Relaxed surfaces of ZrCuSi (Pnma)

Miller indices refer to the conventional cell with roughly a = 6.5 Å, b = 3.9 Å, c = 7.3 Å. A slab's termination, or an adsorbate's site, needn't be the most stable one. Unless it was free, the lattice is the bulk crystal's, which may come from another functional.

A (210) slab (16 Cu, 16 Si and 16 Zr atoms), relaxed in r2SCAN:
48
Lattice="7.2409 0 0 0 10.2017 0 0 0 24.0784" pbc="T T F"
Si 4.448 0.352 7.532
Si 6.414 5.453 7.532
Zr 5.788 2.798 7.791
Zr 5.073 7.899 7.791
Cu 4.113 4.97 8.206
Cu 6.748 10.07 8.206
Cu 3.12 2.153 8.455
Cu 0.5 7.254 8.455
Si 0.778 1.734 8.913
Zr 1.372 4.469 8.871
Si 2.842 6.835 8.913
Zr 2.249 9.57 8.871
Si 4.356 3.408 10.029
Si 6.505 8.509 10.029
Zr 5.023 0.742 10.273
Zr 5.838 5.843 10.273
Cu 6.721 2.943 10.567
Cu 4.14 8.044 10.567
Cu 0.519 0.08 10.974
Cu 3.102 5.181 10.974
Zr 2.21 2.3 11.348
Zr 1.41 7.401 11.348
Si 0.734 4.684 11.551
Si 2.886 9.785 11.551
Si 6.507 1.365 12.528
Si 4.355 6.466 12.528
Zr 5.031 3.75 12.731
Zr 5.83 8.851 12.731
Cu 4.139 0.869 13.104
Cu 6.722 5.97 13.104
Cu 0.52 3.107 13.512
Cu 3.101 8.208 13.512
Zr 1.402 0.207 13.806
Zr 2.218 5.308 13.806
Si 2.885 2.642 14.049
Si 0.735 7.742 14.049
Zr 5.869 1.581 15.207
Si 6.463 4.316 15.165
Zr 4.992 6.682 15.207
Si 4.399 9.417 15.165
Cu 4.121 3.896 15.624
Cu 6.741 8.997 15.624
Cu 3.127 1.08 15.872
Cu 0.493 6.181 15.872
Zr 1.453 3.252 16.287
Zr 2.167 8.353 16.287
Si 0.827 0.597 16.546
Si 2.793 5.698 16.546

A (210) slab with H added as an adsorbate (16 Cu, 1 H, 16 Si and 16 Zr atoms), relaxed in r2SCAN with the first 24 atoms held:
49
Lattice="7.2409 0 0 0 10.2017 0 0 0 24.0784" pbc="T T F"
Si 4.448 0.352 6.282
Si 6.414 5.453 6.282
Zr 5.788 2.798 6.541
Zr 5.073 7.899 6.541
Cu 4.113 4.97 6.956
Cu 6.748 10.07 6.956
Cu 3.12 2.153 7.205
Cu 0.5 7.254 7.205
Zr 1.372 4.469 7.621
Zr 2.249 9.57 7.621
Si 0.778 1.734 7.663
Si 2.842 6.835 7.663
Si 4.356 3.408 8.779
Si 6.505 8.509 8.779
Zr 5.023 0.742 9.023
Zr 5.838 5.843 9.023
Cu 6.721 2.943 9.317
Cu 4.14 8.044 9.317
Cu 0.519 0.08 9.724
Cu 3.102 5.181 9.724
Zr 2.21 2.3 10.098
Zr 1.41 7.401 10.098
Si 0.734 4.684 10.301
Si 2.886 9.785 10.301
Si 6.504 1.362 11.276
Si 4.359 6.458 11.285
Zr 5.026 3.744 11.486
Zr 5.842 8.845 11.494
Cu 4.137 0.865 11.85
Cu 6.713 5.973 11.867
Cu 3.121 8.211 12.246
Cu 0.515 3.106 12.256
Zr 1.393 0.203 12.572
Zr 2.197 5.318 12.573
Si 2.881 2.638 12.798
Si 0.786 7.74 12.75
Si 6.445 4.299 13.906
Si 4.409 9.419 13.906
Zr 5.872 1.574 13.952
Zr 4.953 6.675 13.983
Cu 4.107 3.891 14.374
Cu 6.735 8.965 14.395
Cu 3.132 1.072 14.624
Cu 0.457 6.173 14.638
Zr 1.432 3.224 15.037
Zr 2.204 8.331 15.003
H 6.633 7.386 15.238
Si 0.838 0.583 15.31
Si 2.775 5.674 15.314

A (210) slab with H added as an adsorbate (16 Cu, 1 H, 16 Si and 16 Zr atoms), relaxed in r2SCAN with the first 24 atoms held:
49
Lattice="7.2409 0 0 0 10.2017 0 0 0 24.0784" pbc="T T F"
Si 4.448 0.352 6.282
Si 6.414 5.453 6.282
Zr 5.788 2.798 6.541
Zr 5.073 7.899 6.541
Cu 4.113 4.97 6.956
Cu 6.748 10.07 6.956
Cu 3.12 2.153 7.205
Cu 0.5 7.254 7.205
Zr 1.372 4.469 7.621
Zr 2.249 9.57 7.621
Si 0.778 1.734 7.663
Si 2.842 6.835 7.663
Si 4.356 3.408 8.779
Si 6.505 8.509 8.779
Zr 5.023 0.742 9.023
Zr 5.838 5.843 9.023
Cu 6.721 2.943 9.317
Cu 4.14 8.044 9.317
Cu 0.519 0.08 9.724
Cu 3.102 5.181 9.724
Zr 2.21 2.3 10.098
Zr 1.41 7.401 10.098
Si 0.734 4.684 10.301
Si 2.886 9.785 10.301
Si 6.509 1.367 11.277
Si 4.353 6.461 11.284
Zr 5.031 3.746 11.468
Zr 5.823 8.844 11.479
Cu 4.144 0.867 11.843
Cu 6.724 5.967 11.869
Cu 0.525 3.11 12.27
Cu 3.089 8.19 12.272
Zr 1.404 0.211 12.553
Zr 2.211 5.314 12.591
Si 2.895 2.635 12.798
Si 0.734 7.757 12.784
Zr 5.851 1.581 13.947
Si 6.464 4.319 13.918
Si 4.388 9.417 13.903
Zr 4.978 6.687 13.971
Cu 4.145 3.935 14.292
Cu 6.723 9.003 14.358
Cu 3.112 1.073 14.625
Cu 0.452 6.222 14.595
Zr 1.455 3.252 15.045
Zr 2.149 8.382 15.035
Si 0.808 0.605 15.286
Si 2.74 5.733 15.308
H 2.375 4.605 16.385
